Relaxed point defects in SeS3Be4 (Pmn21)

Each is one defect in a periodic cell, named by the atoms that it adds and removes. Nearby atoms may have rearranged, and its site needn't be the most stable one. Unless it was free, the lattice is the bulk crystal's, which may come from another functional.

P in place of one S atom (Be32PS23Se8, charge +3), loosely relaxed in r2SCAN:
64
Lattice="6.9699 6.0364 -5.746 6.9699 -6.0364 -5.746 -6.9699 6.0364 -5.746" pbc="T T T"
Be 5.136 3.888 -15.184
Be 8.483 3.977 -15.188
S 6.765 4.835 -14.445
Be 5.221 2.064 -12.274
Be 8.803 2.051 -12.276
Be 6.938 4.787 -12.338
Be 1.845 8.085 -12.271
Be 1.811 2.064 -12.178
Be 3.5 5.07 -12.182
Se 0.009 0.998 -11.497
S 3.539 1.033 -11.526
Se 7 1.008 -11.52
S 10.473 1.05 -11.534
S 5.207 4.021 -11.507
S 8.7 4.006 -11.496
S 1.739 4.05 -11.519
Se 0.059 7.044 -11.5
S 3.556 7.077 -11.533
S 1.757 10.056 -11.506
Be 3.963 1.002 -9.583
Be 1.68 4.439 -9.544
Be 10.41 1.092 -9.429
Be -1.709 4.003 -9.442
Be 5.285 4.023 -9.419
Be 8.662 3.975 -9.379
Be 3.49 7.135 -9.435
Be 8.642 -2.002 -9.34
Be -0.241 0.802 -9.318
Be 7.025 1.019 -9.312
Be 0.017 7.063 -9.282
S -1.8 2.034 -8.715
S 6.913 -0.998 -8.63
Se 10.412 -0.983 -8.637
S 8.715 2.025 -8.635
S 5.306 2.072 -8.609
Se -3.49 5.007 -8.603
S -0.013 4.996 -8.643
Se 3.489 5.038 -8.628
S 6.972 4.994 -8.641
S -1.731 8.02 -8.607
S 1.785 8.095 -8.649
Se 2.876 -0.465 -8.43
P 1.451 1.361 -8.081
Be -1.804 2.057 -6.64
Be 5.167 -3.96 -6.489
Be 6.94 -1.061 -6.512
Be 5.243 2.059 -6.47
Be 6.973 4.927 -6.507
Be 0.022 4.975 -6.53
Be -3.493 5.025 -6.396
Be 3.504 5.087 -6.396
Be 3.435 -0.92 -6.253
Be 2.083 2.185 -6.216
Se 0.16 0.966 -6.144
S 5.19 -1.981 -5.816
S -1.709 3.993 -5.788
S 5.211 4.021 -5.79
S 1.758 4.094 -5.713
S 3.616 1.054 -5.596
Be -1.294 3.77 -3.822
Be 3.522 1.056 -3.516
Be 0.051 0.977 -3.059
S -1.734 2.024 -2.905
S 1.764 2.051 -2.826

P in place of one S atom (Be32PS23Se8, charge +2, atomic moments summing to 0.6 μB), loosely relaxed in r2SCAN:
64
Lattice="6.9699 6.0364 -5.746 6.9699 -6.0364 -5.746 -6.9699 6.0364 -5.746" pbc="T T T"
Be 5.182 3.935 -15.154
Be 8.499 3.985 -15.165
S 6.819 4.902 -14.382
Be 5.211 2.066 -12.269
Be 6.937 4.905 -12.257
Be 1.818 8.09 -12.261
Be 1.78 2.045 -12.237
Be 8.79 2.059 -12.249
Be 3.494 5.065 -12.171
Se 6.992 0.996 -11.51
S 10.461 1.039 -11.511
S 3.514 1.051 -11.541
S 1.733 4.034 -11.526
S 5.204 4.016 -11.497
S 8.698 4.019 -11.482
Se 0.028 7.04 -11.498
S 3.506 7.077 -11.518
S 1.736 10.061 -11.497
Be 3.798 1.17 -9.553
Be 1.692 4.413 -9.544
Be 8.656 -2.044 -9.373
Be 10.462 1.094 -9.397
Be -1.699 3.98 -9.407
Be 5.314 4.022 -9.401
Be 8.652 3.986 -9.364
Be 3.482 7.156 -9.417
Be -0.1 0.841 -9.329
Be 7.025 1.004 -9.302
Be 0.01 7.064 -9.278
S -1.714 2.015 -8.65
S 6.938 -1.013 -8.631
Se 10.417 -0.988 -8.636
S 8.732 2.026 -8.627
S 5.315 2.072 -8.607
Se -3.48 5.016 -8.595
S -0.004 4.995 -8.636
Se 3.495 5.039 -8.622
S 6.975 5.017 -8.633
S -1.729 8.039 -8.61
S 1.768 8.093 -8.628
Se 3.042 -0.595 -8.482
P 1.793 1.357 -8.393
Be 5.161 -3.981 -6.5
Be 6.936 -1.073 -6.511
Be -1.787 2.039 -6.545
Be 5.206 2.062 -6.469
Be 0.025 4.953 -6.514
Be 6.96 4.951 -6.52
Be -3.506 5.04 -6.383
Be 3.486 5.059 -6.383
Be 1.929 2.033 -6.341
Be 3.444 -0.925 -6.243
Se 6.96 -5.04 -5.768
S 5.193 -2.003 -5.791
Se 0.016 0.976 -5.788
S -1.736 4.015 -5.77
S 1.75 4.013 -5.756
S 5.215 4.024 -5.768
S 3.566 1.051 -5.619
Be -1.357 3.806 -3.79
Be 0.036 0.98 -3.511
Be 3.505 1.077 -3.539
S -1.752 2.035 -2.892
S 1.738 2.031 -2.859

P in place of one S atom (Be80PS59Se20, charge -1), relaxed in r2SCAN:
160
Lattice="-13.9397 0 0 -6.9699 -6.0364 11.492 -6.9699 12.0728 5.746" pbc="T T T"
Be -10.46 1.089 2.115
Be -3.48 1.089 2.114
Be -15.593 4.004 2.117
Be -12.287 4.004 2.117
Be -8.655 3.999 2.119
Be -5.284 3.999 2.119
Be -13.94 1.004 2.228
Be -6.97 0.988 2.221
S -13.94 -1.034 2.859
Se -10.454 -1.006 2.862
S -6.97 -1.038 2.858
Se -3.486 -1.005 2.863
S -15.694 2.003 2.859
S -12.185 2.002 2.859
S -8.706 2.017 2.862
S -5.234 2.018 2.862
P -13.939 5.003 2.859
Se -10.439 5.031 2.86
S -6.97 5.004 2.864
Se -3.5 5.032 2.861
Be -13.94 4.937 4.943
Be -13.94 -1.081 4.979
Be -6.97 -1.092 4.979
Be -8.771 2.047 4.984
Be -5.169 2.047 4.983
Be -15.744 2.059 4.974
Be -12.135 2.059 4.974
Be -6.97 4.941 4.981
Be -19.102 8.08 4.984
Be -15.728 8.076 4.976
Be -12.152 8.076 4.976
Be -8.777 8.08 4.984
Be -10.454 -0.984 5.089
Be -3.486 -0.984 5.089
Be -17.413 5.04 5.082
Be -10.467 5.04 5.082
S -15.685 -2.018 5.731
S -12.194 -2.018 5.731
S -8.715 -2.02 5.731
S -5.224 -2.02 5.731
S -17.427 1.032 5.733
Se -13.939 1.004 5.734
S -10.452 1.032 5.733
Se -6.97 0.993 5.733
S -8.715 4.016 5.734
S -5.224 4.016 5.734
Se -6.969 7.033 5.735
S -17.42 7.068 5.733
S -10.458 7.068 5.733
S -19.164 10.054 5.734
S -15.688 10.054 5.735
S -12.192 10.054 5.735
S -8.716 10.054 5.734
S -15.694 4.01 5.756
S -12.185 4.01 5.757
Se -13.939 7.034 5.756
Be -17.423 7.126 7.85
Be -10.457 7.126 7.85
Be -15.625 -2.042 7.855
Be -12.255 -2.042 7.855
Be -8.65 -2.04 7.856
Be -5.29 -2.04 7.856
Be -17.425 1.093 7.851
Be -10.455 1.093 7.851
Be -19.225 3.989 7.853
Be -15.628 3.986 7.854
Be -12.251 3.986 7.854
Be -8.655 3.989 7.853
Be -19.228 10.026 7.857
Be -15.625 10.023 7.855
Be -12.254 10.023 7.856
Be -8.652 10.026 7.857
Be -13.94 0.99 7.959
Be -6.97 0.987 7.963
Be -20.91 7.02 7.962
Be -13.94 7.025 7.959
S -19.172 -4.012 8.601
S -15.68 -4.013 8.607
S -12.2 -4.013 8.607
S -8.708 -4.012 8.601
Se -17.425 -0.996 8.603
S -13.94 -1.033 8.604
Se -10.455 -0.996 8.603
S -6.97 -1.03 8.605
S -19.17 2.022 8.601
S -15.68 2.016 8.611
S -12.2 2.016 8.612
S -8.71 2.021 8.601
S -20.91 5.001 8.609
Se -17.428 5.041 8.613
S -13.94 5 8.611
Se -10.451 5.041 8.613
S -19.172 8.054 8.607
S -15.68 8.055 8.61
S -12.2 8.056 8.61
S -8.708 8.054 8.607
Be -19.107 -3.978 10.728
Be -15.742 -3.988 10.734
Be -12.138 -3.988 10.733
Be -8.773 -3.978 10.728
Be -20.91 -1.09 10.745
Be -13.94 -1.094 10.729
Be -19.117 2.043 10.728
Be -15.747 2.04 10.733
Be -12.132 2.04 10.733
Be -8.762 2.042 10.728
Be -20.91 4.943 10.731
Be -13.94 4.942 10.726
Be -22.71 8.085 10.728
Be -19.109 8.085 10.728
Be -15.741 8.083 10.728
Be -12.139 8.083 10.728
Be -17.432 -0.993 10.837
Be -10.448 -0.993 10.837
Be -17.428 5.049 10.837
Be -10.452 5.049 10.837
Se -20.909 -5.032 11.482
S -17.425 -5.002 11.479
Se -13.94 -5.039 11.483
S -10.454 -5.002 11.479
S -19.153 -2.023 11.462
S -15.684 -2.019 11.48
S -12.195 -2.019 11.48
S -8.727 -2.023 11.461
Se -20.909 1.008 11.467
S -17.428 1.032 11.482
Se -13.939 0.996 11.486
S -10.451 1.032 11.482
S -22.657 4.019 11.481
S -19.162 4.019 11.481
S -15.687 4.016 11.483
S -12.192 4.016 11.483
Se -20.909 7.036 11.483
Se -13.939 7.033 11.484
S -17.425 7.073 11.479
S -10.454 7.073 11.48
Be -17.439 1.083 13.613
Be -10.441 1.083 13.613
Be -22.598 3.987 13.609
Be -19.221 3.986 13.609
Be -15.624 3.989 13.607
Be -12.256 3.989 13.607
Be -24.398 7.132 13.601
Be -17.421 7.132 13.601
Be -20.909 0.949 13.722
Be -13.94 0.988 13.717
Be -20.91 7.023 13.714
Be -13.94 7.027 13.711
S -22.653 2.04 14.353
S -19.166 2.04 14.353
S -15.679 2.022 14.355
S -12.2 2.022 14.356
Se -24.398 5.049 14.356
S -20.91 5.007 14.355
Se -17.421 5.049 14.356
S -13.94 5.006 14.354
Be -20.91 4.944 16.476
Be -13.94 4.955 16.477
Be -24.393 5.053 16.585
Be -17.427 5.053 16.585

P in place of one S atom (Be80PS59Se20, charge +1), loosely relaxed in r2SCAN:
160
Lattice="-13.9397 0 0 -6.9699 -6.0364 11.492 -6.9699 12.0728 5.746" pbc="T T T"
Be -15.491 3.695 1.914
Be -5.597 3.794 1.976
Be -12.238 3.851 2.013
Be -3.481 1.034 2.076
Be -10.462 1.077 2.101
Be -8.724 3.988 2.105
Be -13.941 0.902 2.202
Be -6.991 0.973 2.217
S -13.936 -1.079 2.864
Se -10.464 -0.994 2.869
S -6.97 -1.026 2.868
Se -3.492 -1.019 2.863
S -15.675 1.91 2.865
S -12.239 1.99 2.865
S -8.727 2.031 2.859
S -5.207 2.017 2.86
Se -10.584 5.042 2.868
S -6.975 5.002 2.863
Se -16.791 5.171 2.963
P -14.36 5.172 2.99
Be -13.938 -1.107 4.988
Be -6.969 -1.083 4.989
Be -15.732 2.022 5.014
Be -12.154 2.052 5.007
Be -8.778 2.056 4.99
Be -5.159 2.058 5.002
Be -6.96 4.948 5.001
Be -19.089 8.068 4.992
Be -15.723 8.135 5.005
Be -12.15 8.088 4.993
Be -8.773 8.072 4.984
Be -10.458 -0.982 5.098
Be -3.489 -0.995 5.093
Be -14 4.962 5.094
Be -10.488 5.055 5.113
Be -17.308 5.062 5.193
S -15.689 -2.019 5.737
S -12.189 -2.019 5.742
S -8.717 -2.008 5.739
S -5.228 -2.015 5.737
S -17.427 1.028 5.733
Se -13.937 0.981 5.748
S -10.459 1.044 5.735
Se -6.968 1.017 5.73
S -12.216 4.021 5.747
S -8.722 4.03 5.719
S -5.175 4.045 5.686
Se -6.96 7.031 5.728
S -10.461 7.073 5.733
S -19.154 10.04 5.731
S -8.718 10.04 5.731
S -12.2 10.06 5.737
S -15.674 3.961 5.849
S -17.395 7.085 5.753
Se -13.947 7.066 5.787
S -15.683 10.091 5.75
Be -19.208 4.005 7.843
Be -15.63 -2.04 7.859
Be -12.251 -2.04 7.861
Be -8.652 -2.046 7.855
Be -5.296 -2.04 7.852
Be -17.427 1.093 7.861
Be -10.454 1.101 7.858
Be -15.619 3.968 7.942
Be -12.26 3.991 7.875
Be -8.655 4.002 7.851
Be -17.41 7.134 7.878
Be -10.462 7.128 7.858
Be -19.219 10.004 7.854
Be -15.626 10.038 7.868
Be -12.264 10.018 7.857
Be -8.658 10.001 7.852
Be -13.938 0.983 7.98
Be -6.971 1.006 7.957
Be -20.906 7.022 7.964
Be -13.943 7.037 8
S -19.183 -4.009 8.599
S -15.683 -4.003 8.608
S -12.189 -4.005 8.606
S -8.702 -4.033 8.578
Se -17.435 -0.994 8.612
S -13.94 -1.037 8.616
Se -10.454 -0.989 8.623
S -6.973 -1.016 8.596
S -19.169 2.034 8.592
S -15.679 1.995 8.639
S -12.2 2.017 8.618
S -8.709 2.034 8.598
S -20.901 5.003 8.59
Se -17.422 5.044 8.627
S -13.936 5.004 8.637
Se -10.456 5.042 8.605
S -19.164 8.046 8.61
S -8.709 8.042 8.607
S -15.678 8.073 8.629
S -12.202 8.06 8.618
Be -19.119 -4.01 10.706
Be -15.752 -3.982 10.723
Be -12.137 -4.009 10.713
Be -8.77 -4.042 10.671
Be -20.92 -1.065 10.7
Be -13.959 -1.075 10.723
Be -15.746 2.043 10.748
Be -19.112 2.065 10.717
Be -12.128 2.051 10.735
Be -8.757 2.073 10.715
Be -13.934 4.941 10.748
Be -20.903 4.96 10.717
Be -22.711 8.083 10.73
Be -19.105 8.084 10.732
Be -15.74 8.088 10.744
Be -12.139 8.087 10.734
Be -17.435 -0.97 10.83
Be -10.435 -0.97 10.842
Be -17.426 5.052 10.85
Be -10.455 5.061 10.832
S -8.71 -2.072 11.395
Se -20.91 -5.066 11.467
S -17.431 -4.995 11.48
Se -13.947 -5.021 11.487
S -10.456 -5.018 11.461
S -19.189 -2.028 11.455
S -15.703 -2.01 11.488
S -12.192 -2.02 11.483
Se -20.913 1.016 11.465
S -17.438 1.038 11.485
Se -13.931 0.997 11.486
S -10.429 1.039 11.488
S -22.652 4.045 11.468
S -19.166 4.025 11.48
S -15.686 4.012 11.491
S -12.181 4.011 11.491
Se -20.906 7.045 11.481
Se -13.936 7.03 11.485
S -17.425 7.071 11.482
S -10.457 7.078 11.479
Be -17.459 1.109 13.595
Be -10.33 1.194 13.585
Be -19.23 4.011 13.602
Be -15.622 3.974 13.606
Be -12.233 3.97 13.607
Be -22.587 4.108 13.589
Be -24.405 7.149 13.595
Be -17.422 7.12 13.591
Be -13.922 0.998 13.694
Be -20.966 1.104 13.693
Be -13.932 7.002 13.699
Be -20.904 7.054 13.708
S -19.188 2.043 14.358
S -15.678 1.991 14.353
S -12.148 1.962 14.358
S -22.629 2.198 14.36
Se -17.418 5.034 14.352
S -13.928 4.971 14.351
Se -24.409 5.077 14.356
S -20.892 5.055 14.356
Be -13.937 4.913 16.466
Be -20.906 4.961 16.474
Be -17.428 5.028 16.574
Be -24.397 5.057 16.581

P in place of one S atom (Be80PS59Se20, atomic moments summing to 0.6 μB), relaxed in r2SCAN:
160
Lattice="-13.9397 0 0 -6.9699 -6.0364 11.492 -6.9699 12.0728 5.746" pbc="T T T"
Be -15.576 3.891 2.042
Be -12.299 3.891 2.043
Be -10.452 1.074 2.105
Be -3.488 1.074 2.105
Be -8.673 3.984 2.109
Be -5.268 3.984 2.109
Be -13.94 0.951 2.213
Be -6.97 0.989 2.218
S -13.94 -1.055 2.863
Se -10.456 -1.006 2.865
S -6.97 -1.032 2.863
Se -3.485 -1.006 2.866
S -15.675 1.981 2.86
S -12.205 1.982 2.861
S -8.715 2.022 2.86
S -5.226 2.022 2.861
Se -10.535 5.039 2.868
S -6.97 5.002 2.863
Se -3.406 5.038 2.868
P -13.944 5.075 2.922
Be -13.94 -1.093 4.986
Be -6.97 -1.09 4.983
Be -15.738 2.05 4.991
Be -12.142 2.05 4.991
Be -8.774 2.05 4.985
Be -5.166 2.05 4.985
Be -6.97 4.948 4.987
Be -13.938 4.956 5.029
Be -19.103 8.077 4.986
Be -15.731 8.088 4.989
Be -12.148 8.088 4.989
Be -8.776 8.077 4.986
Be -10.455 -0.987 5.094
Be -3.485 -0.987 5.094
Be -17.402 5.048 5.105
Be -10.477 5.048 5.105
S -15.686 -2.02 5.736
S -12.192 -2.02 5.736
S -8.716 -2.018 5.735
S -5.223 -2.018 5.736
S -17.425 1.035 5.733
Se -13.939 0.996 5.74
S -10.454 1.035 5.733
Se -6.97 1.001 5.732
S -8.721 4.023 5.729
S -5.218 4.023 5.729
Se -6.969 7.034 5.738
S -17.418 7.071 5.737
S -10.461 7.071 5.737
S -19.161 10.048 5.735
S -8.719 10.048 5.735
S -15.686 10.06 5.74
S -12.194 10.06 5.74
S -15.688 4.007 5.766
S -12.19 4.008 5.766
Se -13.939 7.053 5.775
Be -15.624 -2.045 7.859
Be -12.255 -2.045 7.859
Be -8.651 -2.044 7.856
Be -5.288 -2.043 7.856
Be -17.425 1.095 7.854
Be -10.455 1.094 7.854
Be -19.223 3.994 7.855
Be -15.625 3.985 7.875
Be -12.254 3.985 7.875
Be -8.657 3.994 7.855
Be -17.421 7.127 7.858
Be -10.459 7.127 7.858
Be -19.224 10.015 7.857
Be -15.622 10.025 7.86
Be -12.257 10.025 7.86
Be -8.656 10.015 7.857
Be -13.94 0.985 7.97
Be -6.97 0.994 7.961
Be -20.91 7.021 7.966
Be -13.94 7.031 7.981
S -19.174 -4.018 8.597
S -15.68 -4.013 8.609
S -12.199 -4.013 8.608
S -8.706 -4.018 8.597
Se -17.426 -0.994 8.609
S -13.94 -1.035 8.613
Se -10.454 -0.995 8.609
S -6.97 -1.027 8.602
S -19.169 2.025 8.601
S -15.679 2.014 8.616
S -12.201 2.014 8.617
S -8.71 2.025 8.601
S -20.909 5.002 8.607
Se -17.425 5.042 8.616
S -13.94 5.001 8.621
Se -10.454 5.042 8.617
S -19.17 8.05 8.609
S -8.709 8.05 8.609
S -15.68 8.059 8.617
S -12.199 8.059 8.617
Be -19.111 -4.003 10.712
Be -15.743 -3.988 10.73
Be -12.137 -3.988 10.73
Be -8.77 -4.003 10.711
Be -20.911 -1.076 10.72
Be -13.94 -1.089 10.734
Be -15.744 2.044 10.736
Be -12.135 2.044 10.736
Be -19.113 2.054 10.723
Be -8.766 2.054 10.724
Be -20.91 4.948 10.729
Be -13.94 4.942 10.735
Be -22.711 8.083 10.731
Be -19.108 8.083 10.731
Be -15.742 8.084 10.734
Be -12.138 8.084 10.734
Be -17.427 -0.983 10.835
Be -10.454 -0.984 10.834
Be -17.426 5.051 10.841
Be -10.453 5.052 10.842
S -8.714 -2.037 11.449
Se -20.91 -5.05 11.476
S -17.425 -5.003 11.478
Se -13.94 -5.032 11.485
S -10.455 -5.004 11.477
S -19.167 -2.036 11.451
S -15.692 -2.017 11.486
S -12.189 -2.017 11.486
Se -20.909 1.013 11.465
S -17.431 1.035 11.481
Se -13.939 0.997 11.488
S -10.448 1.035 11.481
S -22.656 4.024 11.482
S -19.163 4.024 11.481
S -15.688 4.015 11.486
S -12.191 4.015 11.486
Se -20.909 7.038 11.483
Se -13.939 7.032 11.484
S -17.425 7.072 11.481
S -10.454 7.073 11.482
Be -17.449 1.101 13.602
Be -10.43 1.1 13.602
Be -22.595 4.009 13.606
Be -19.224 4.009 13.606
Be -15.627 3.985 13.607
Be -12.252 3.985 13.607
Be -24.396 7.131 13.599
Be -17.423 7.131 13.599
Be -20.909 1.026 13.703
Be -13.939 0.988 13.712
Be -20.91 7.031 13.712
Be -13.94 7.016 13.706
S -15.685 2.008 14.355
S -12.194 2.008 14.355
S -22.651 2.056 14.356
S -19.167 2.057 14.356
Se -24.399 5.049 14.358
S -20.91 5.018 14.357
Se -17.42 5.049 14.358
S -13.94 4.994 14.353
Be -20.91 4.95 16.478
Be -13.94 4.934 16.473
Be -24.394 5.048 16.585
Be -17.427 5.048 16.584
